Relaxed structures: Pnma NiSi(001) on Fm-3m PbS(110)

3 cells of NiSi(001) on 2 of PbS(110), with [1-10] along [001]; the film is strained by +3.1% and −5.0% in the plane and +0.5% along its normal. The learned potential PET-MAD placed the film on the substrate, for up to three pairs of terminations. DFT then relaxed up to 6 Å on each side of the interface, with the rest of the substrate held and the rest of the film rigid, and the same atoms of each slab alone.

The strained slab of Pnma NiSi(001) alone (30 Ni and 30 Si atoms), relaxed in r2SCAN+rVV10:
60
Lattice="0 5.9444 0 -8.4066 0 0 0 0 25.92" pbc="T T F"
Si -5.049 2.161 6.559
Si -8.201 3.513 6.991
Ni -6.028 4.051 7.25
Si -2.565 5.728 7.277
Ni -2.969 1.965 7.355
Ni -0.218 5.764 7.352
Ni -6.977 1.788 7.735
Ni -4.71 0.232 7.753
Ni -1.681 3.893 8.065
Si -3.991 3.856 8.259
Si -0.916 1.717 8.355
Si -6.766 5.667 8.566
Si -3.571 1.342 9.432
Si -6.345 3.249 9.391
Si -0.73 5.291 9.555
Ni -0.193 3.07 10.043
Ni -3.014 5.074 9.978
Ni -5.784 1.099 10.061
Ni -4.41 3.099 10.648
Ni -1.619 1.12 10.675
Ni -7.161 5.04 10.719
Si -2.136 3.344 11.237
Si -7.729 1.343 11.255
Si -4.895 5.311 11.261
Si -5.317 1.773 12.245
Si -8.119 3.754 12.245
Si -2.514 5.736 12.245
Ni -0.244 0.026 12.822
Ni -3.047 2.008 12.822
Ni -5.849 3.989 12.822
Ni -4.447 0.027 13.472
Ni -7.25 2.008 13.472
Ni -1.645 3.99 13.472
Si -1.112 1.772 14.05
Si -3.915 3.754 14.05
Si -6.717 5.735 14.05
Si -3.514 1.347 15.033
Si -6.316 3.329 15.033
Si -0.711 5.31 15.033
Ni -5.78 1.113 15.601
Ni -0.175 3.095 15.601
Ni -2.978 5.076 15.601
Ni -1.588 1.099 16.249
Ni -4.39 3.08 16.249
Ni -7.192 5.062 16.249
Si -7.732 1.325 16.756
Si -2.127 3.306 16.756
Si -4.929 5.287 16.756
Si -5.324 1.759 17.87
Si -8.127 3.741 17.87
Si -2.522 5.722 17.87
Ni -3.084 1.953 18.296
Ni -5.886 3.934 18.296
Ni -0.282 5.916 18.296
Ni -7.305 1.93 18.939
Ni -1.701 3.912 18.939
Ni -4.503 5.893 18.939
Si -1.118 1.76 19.275
Si -3.921 3.742 19.275
Si -6.723 5.723 19.275
